Relaxed structures: P212121 Ag2SiO3(001) on I4/mmm Ba2ZrS4(001)

3 cells of Ag2SiO3(001) on 4 of Ba2ZrS4(001), with [010] along [1-10]; the film is strained by +2.7% and +0.2% in the plane and −2.4% along its normal. The learned potential PET-MAD placed the film on the substrate, for up to three pairs of terminations. DFT then relaxed up to 6 Å on each side of the interface, with the rest of the substrate held and the rest of the film rigid, and the same atoms of each slab alone.

The interface (60 Ag, 24 Ba, 90 O, 48 S, 30 Si and 12 Zr atoms), relaxed in r2SCAN+rVV10:
264
Lattice="4.9585 4.9585 0 -9.917 9.917 0 0 0 60.48" pbc="T T F"
S -0.006 4.953 7.134
S 4.953 4.953 7.134
S -4.964 9.911 7.134
S -0.006 9.911 7.134
Ba -2.472 2.478 7.568
Ba -7.431 7.436 7.568
Ba -2.472 7.436 7.568
Ba -7.431 12.395 7.568
S 0.006 2.477 9.708
Zr -4.955 4.956 9.672
S -2.478 4.956 9.707
Zr 0.003 4.956 9.672
S 2.48 4.956 9.707
S -4.952 7.435 9.708
S 0.006 7.435 9.708
Zr -9.914 9.915 9.672
S -7.437 9.915 9.707
Zr -4.955 9.915 9.672
S -2.478 9.915 9.707
S -4.952 12.393 9.708
Ba -2.479 2.479 11.943
Ba 2.479 2.479 11.943
Ba -7.438 7.438 11.943
Ba -2.479 7.438 11.943
S 0 0 12.286
S -4.958 4.958 12.286
S 0 4.958 12.286
S -4.958 9.917 12.286
S -2.479 2.479 15.01
S 2.479 2.479 15.01
S -7.438 7.438 15.01
S -2.479 7.438 15.01
Ba 0 0 15.353
Ba -4.958 4.958 15.353
Ba 0 4.958 15.353
Ba -4.958 9.917 15.353
Zr -2.479 2.479 17.589
S 0 2.479 17.589
Zr 2.479 2.479 17.589
S -2.479 4.958 17.589
S 2.479 4.958 17.589
Zr -7.438 7.438 17.589
S -4.958 7.438 17.589
Zr -2.479 7.438 17.589
S 0 7.438 17.589
S -7.438 9.917 17.589
S -2.479 9.917 17.589
S -4.958 12.396 17.589
Ba 0 0 19.825
Ba -4.958 4.959 19.825
Ba 0 4.958 19.825
Ba -4.958 9.917 19.825
S -2.479 2.479 20.168
S 2.479 2.479 20.168
S -7.438 7.438 20.168
S -2.479 7.438 20.168
S 0 0 22.891
S -4.958 4.959 22.891
S 0 4.958 22.891
S -4.958 9.917 22.891
Ba -2.479 2.479 23.234
Ba 2.479 2.479 23.234
Ba -7.438 7.438 23.234
Ba -2.479 7.438 23.234
S -2.484 4.863 25.297
S -7.47 9.674 25.281
Zr -4.958 4.986 25.389
Zr -0.008 4.999 25.396
S -4.853 7.434 25.386
S -0.17 7.481 25.437
S 0.253 2.559 25.468
Zr -5.082 9.933 25.479
S 2.486 5.214 25.617
Zr -9.855 9.954 25.563
S -2.532 10.147 25.694
S -5.281 12.411 25.735
Ba -2.648 7.581 27.55
Ba -1.985 2.538 27.706
S -4.495 4.669 28.044
S -9.516 10.237 28.037
S -0.399 5.065 28.086
S -5.502 9.562 28.062
Ba -3.061 12.238 28.146
Ba 2.67 3.297 28.379
Ag 0.172 7.274 29.032
O 2.146 5.95 29.486
O -5.146 12.367 29.694
O -2.281 8.757 29.817
Ag -7.292 10.073 29.882
Ag -1.971 5.453 29.985
Ag -4.844 5.877 29.985
Ag -4.683 8.674 30.184
Si 2.328 5.41 30.966
O 1.833 3.846 31.056
O -3.014 11.802 31.128
O -0.007 8.3 31.248
Si -4.687 11.92 31.152
Ag -0.249 3.476 31.278
O 3.925 5.48 31.27
Si -1.674 8.402 31.25
O -2.356 3.667 31.438
O -5.338 10.54 31.68
O -5.388 6.833 31.804
O -2.267 6.985 31.772
O -8.373 10.225 31.873
O 1.518 6.301 32.112
Si 1.337 7.95 32.154
Si -1.909 11.301 32.249
O -1.963 9.643 32.311
O -5.047 13.092 32.269
Si -4.9 14.735 32.274
Ag 2.353 2.45 32.696
Ag -1.087 5.73 32.974
Ag -4.426 9.119 32.978
Ag -3.898 5.84 33.58
O 1.065 8.446 33.678
Ag -7.136 9.167 33.687
O -2.285 11.836 33.736
O 4.509 5.299 33.765
Ag -0.308 2.515 33.963
Ag 2.311 4.853 34.363
O -0.026 4.658 34.482
O -3.398 7.954 34.48
Ag -1.098 8.195 34.481
O -6.715 11.318 34.459
Ag -4.435 11.521 34.468
Ag 2.173 7.604 35.423
Ag -1.132 10.91 35.423
Ag -4.438 14.216 35.423
Si -0.51 5.24 35.932
Si -3.815 8.546 35.932
Si -7.121 11.851 35.932
O 1.149 1.936 36.05
O -2.156 5.242 36.05
O -5.462 8.547 36.05
O 3.375 3.406 36.206
O 0.069 6.712 36.206
O -3.236 10.017 36.206
O -1.386 1.911 36.856
O -4.692 5.217 36.856
O -7.997 8.523 36.856
O 0.071 4.164 37.046
O -3.234 7.47 37.046
O -6.54 10.775 37.046
Si 0.065 2.515 37.156
Si -3.241 5.821 37.156
Si -6.547 9.126 37.156
Ag 2.65 4.795 37.661
Ag -0.656 8.1 37.661
Ag -3.961 11.406 37.661
O 0.594 2.08 38.633
O -2.712 5.386 38.633
O -6.017 8.692 38.633
Ag -2.883 3.116 38.685
Ag -6.189 6.421 38.685
Ag -9.494 9.727 38.685
Ag -0.541 5.741 39.266
O 1.745 5.917 39.311
Ag -3.846 9.047 39.266
O -1.561 9.223 39.311
Ag -7.152 12.352 39.266
O -4.867 12.529 39.311
Ag -0.521 2.997 40.286
Ag -3.826 6.302 40.286
Ag -7.132 9.608 40.286
Si 2.16 5.365 40.785
Si -1.146 8.67 40.785
Si -4.452 11.976 40.785
O 3.805 5.367 40.904
O 0.5 8.672 40.904
O -2.806 11.978 40.904
O 1.585 3.892 41.059
O -1.72 7.197 41.059
O -5.026 10.503 41.059
O -1.925 3.736 41.715
O -5.231 7.042 41.715
O -8.536 10.348 41.715
O 1.579 6.442 41.898
O -1.726 9.748 41.898
O -5.032 13.054 41.898
Si 1.582 8.091 42.012
Si -1.724 11.397 42.012
Si -5.029 14.703 42.012
Ag 2.309 2.504 42.514
Ag -0.997 5.81 42.514
Ag -4.302 9.115 42.514
Ag -0.423 2.529 43.531
O 4.356 5.217 43.49
Ag -3.729 5.835 43.531
O 1.051 8.523 43.49
Ag -7.035 9.14 43.531
O -2.255 11.828 43.49
Ag 2.187 4.862 44.121
Ag -1.119 8.167 44.121
Ag -4.425 11.473 44.121
O -0.096 4.687 44.167
O -3.402 7.993 44.167
O -6.708 11.299 44.167
Ag 2.173 7.604 45.132
Ag -1.132 10.91 45.132
Ag -4.438 14.216 45.132
Si -0.51 5.24 45.641
Si -3.815 8.546 45.641
Si -7.121 11.851 45.641
O 1.149 1.936 45.759
O -2.156 5.242 45.759
O -5.462 8.547 45.759
O 3.375 3.406 45.915
O 0.069 6.712 45.915
O -3.236 10.017 45.915
O -1.386 1.911 46.566
O -4.692 5.217 46.566
O -7.997 8.523 46.566
O 0.071 4.164 46.755
O -3.234 7.47 46.755
O -6.54 10.775 46.755
Si 0.065 2.515 46.866
Si -3.241 5.821 46.866
Si -6.547 9.126 46.866
Ag 2.65 4.795 47.37
Ag -0.656 8.1 47.37
Ag -3.961 11.406 47.37
O 0.594 2.105 48.35
O -2.712 5.41 48.35
O -6.017 8.716 48.35
Ag -2.907 3.169 48.477
Ag -6.212 6.474 48.477
Ag -9.518 9.78 48.477
Ag -0.53 5.716 48.917
Ag -3.835 9.022 48.917
Ag -7.141 12.327 48.917
O 1.766 5.962 48.986
O -1.54 9.267 48.986
O -4.845 12.573 48.986
Ag -0.571 2.972 50.094
Ag -3.876 6.277 50.094
Ag -7.182 9.583 50.094
Si 2.162 5.408 50.467
Si -1.144 8.714 50.467
Si -4.449 12.02 50.467
O 3.793 5.446 50.69
O 0.487 8.752 50.69
O -2.818 12.057 50.69
O 1.559 3.946 50.758
O -1.746 7.251 50.758
O -5.052 10.557 50.758
O 1.432 6.431 51.547
O -1.874 9.737 51.547
O -5.179 13.043 51.547
O -1.997 3.636 51.648
O -5.303 6.942 51.648
O -8.608 10.248 51.648
Ag -0.823 5.458 51.824
Ag -4.129 8.764 51.824
Ag -7.434 12.069 51.824
Si 4.766 4.775 51.911
Si 1.46 8.08 51.911
Si -1.845 11.386 51.911
Ag 1.975 4.697 53.296
O 4.101 4.93 53.333
Ag -1.33 8.003 53.296
O 0.796 8.236 53.333
Ag -4.636 11.309 53.296
O -2.51 11.542 53.333

The strained slab of P212121 Ag2SiO3(001) alone (60 Ag, 90 O and 30 Si atoms), relaxed in r2SCAN+rVV10:
180
Lattice="4.9585 4.9585 0 -9.917 9.917 0 0 0 38.4" pbc="T T F"
Ag -0.576 10.062 6.946
Ag -0.051 6.803 7.283
O -1.677 8.197 7.5
O 1.716 5.841 7.598
Ag -4.828 8.938 8.075
O -4.982 11.095 8.173
O -5.317 6.842 8.379
Ag -3.347 5.74 8.773
Ag -6.913 10.575 8.93
Si 2.184 5.431 9.05
Si -1.501 8.459 9.105
O -2.819 12.398 9.121
O 3.807 5.631 9.267
Ag -0.284 3.591 9.437
O 0.103 8.5 9.436
O 1.768 3.916 9.48
O -1.976 9.973 9.469
Si -4.339 11.855 9.461
O -2.335 3.882 9.648
Si -6.459 6.579 9.555
O -5.208 13.178 9.874
O -2.258 7.374 10.014
O -8.542 10.312 10.169
Si 4.825 4.84 10.266
O 1.536 6.43 10.258
Si 1.392 8.056 10.326
Ag -4.569 8.78 10.816
O -4.285 10.901 10.754
Ag 2.408 2.567 11.009
Ag -1.042 5.845 10.996
O -5.946 6.973 11.048
Ag -7.186 9.058 11.732
O 4.331 5.117 11.82
Ag -3.784 5.841 11.912
O 1.057 8.519 11.862
Ag -0.345 2.422 12.042
Ag 2.175 4.933 12.463
Ag -1.112 8.249 12.474
O -0.096 4.651 12.575
O -3.321 7.97 12.62
O -6.736 11.248 12.594
Ag -4.159 11.585 12.779
Ag 2.161 7.603 13.526
Ag -1.145 10.909 13.526
Ag -4.451 14.214 13.526
Si -0.523 5.239 14.035
Si -3.828 8.544 14.035
Si -7.134 11.85 14.035
O 1.137 1.935 14.153
O -2.169 5.24 14.153
O -5.475 8.546 14.153
O 3.362 3.405 14.309
O 0.057 6.71 14.309
O -3.249 10.016 14.309
O -1.399 1.91 14.959
O -4.705 5.216 14.959
O -8.01 8.521 14.959
O 0.059 4.163 15.149
O -3.247 7.468 15.149
O -6.553 10.774 15.149
Si 0.052 2.514 15.259
Si -3.254 5.819 15.259
Si -6.56 9.125 15.259
Ag 2.637 4.793 15.764
Ag -0.668 8.099 15.764
Ag -3.974 11.405 15.764
O 0.581 2.079 16.736
O -2.725 5.385 16.736
O -6.03 8.69 16.736
Ag -2.896 3.114 16.788
Ag -6.201 6.42 16.788
Ag -9.507 9.726 16.788
Ag -0.553 5.74 17.369
O 1.732 5.916 17.414
Ag -3.859 9.045 17.369
O -1.574 9.222 17.414
Ag -7.165 12.351 17.369
O -4.879 12.527 17.414
Ag -0.533 2.995 18.389
Ag -3.839 6.301 18.389
Ag -7.145 9.606 18.389
Si 2.147 5.363 18.888
Si -1.159 8.669 18.888
Si -4.465 11.975 18.888
O 3.793 5.365 19.007
O 0.487 8.671 19.007
O -2.819 11.977 19.007
O 1.572 3.89 19.163
O -1.733 7.196 19.163
O -5.039 10.501 19.163
O -1.938 3.735 19.818
O -5.244 7.041 19.818
O -8.549 10.346 19.818
O 1.566 6.441 20.002
O -1.739 9.746 20.002
O -5.045 13.052 20.002
Si 1.569 8.09 20.115
Si -1.737 11.396 20.115
Si -5.042 14.701 20.115
Ag 2.296 2.502 20.617
Ag -1.009 5.808 20.617
Ag -4.315 9.114 20.617
Ag -0.436 2.528 21.634
O 4.343 5.216 21.593
Ag -3.742 5.833 21.634
O 1.038 8.521 21.593
Ag -7.048 9.139 21.634
O -2.268 11.827 21.593
Ag 2.174 4.86 22.224
Ag -1.132 8.166 22.224
Ag -4.437 11.471 22.224
O -0.109 4.686 22.27
O -3.415 7.991 22.27
O -6.72 11.297 22.27
Ag 2.161 7.603 23.235
Ag -1.145 10.909 23.235
Ag -4.451 14.214 23.235
Si -0.523 5.239 23.744
Si -3.828 8.544 23.744
Si -7.134 11.85 23.744
O 1.137 1.935 23.862
O -2.169 5.24 23.862
O -5.475 8.546 23.862
O 3.362 3.405 24.018
O 0.057 6.71 24.018
O -3.249 10.016 24.018
O -1.399 1.91 24.669
O -4.705 5.216 24.669
O -8.01 8.521 24.669
O 0.059 4.163 24.858
O -3.247 7.468 24.858
O -6.553 10.774 24.858
Si 0.052 2.514 24.969
Si -3.254 5.819 24.969
Si -6.56 9.125 24.969
Ag 2.637 4.793 25.474
Ag -0.668 8.099 25.474
Ag -3.974 11.405 25.474
O 0.581 2.103 26.453
O -2.724 5.409 26.453
O -6.03 8.714 26.453
Ag -2.919 3.167 26.58
Ag -6.225 6.473 26.58
Ag -9.531 9.779 26.58
Ag -0.543 5.715 27.02
Ag -3.848 9.02 27.02
Ag -7.154 12.326 27.02
O 1.753 5.96 27.089
O -1.552 9.266 27.089
O -4.858 12.571 27.089
Ag -0.584 2.97 28.197
Ag -3.889 6.276 28.197
Ag -7.195 9.582 28.197
Si 2.149 5.407 28.57
Si -1.156 8.713 28.57
Si -4.462 12.018 28.57
O 3.78 5.444 28.793
O 0.474 8.75 28.793
O -2.831 12.056 28.793
O 1.547 3.944 28.861
O -1.759 7.25 28.861
O -5.065 10.556 28.861
O 1.419 6.43 29.65
O -1.886 9.736 29.65
O -5.192 13.041 29.65
O -2.01 3.635 29.751
O -5.316 6.941 29.751
O -8.621 10.246 29.751
Ag -0.836 5.457 29.927
Ag -4.141 8.762 29.927
Ag -7.447 12.068 29.927
Si 4.753 4.773 30.014
Si 1.447 8.079 30.014
Si -1.858 11.385 30.014
Ag 1.962 4.696 31.399
O 4.088 4.929 31.436
Ag -1.343 8.001 31.399
O 0.783 8.235 31.436
Ag -4.649 11.307 31.399
O -2.523 11.54 31.436
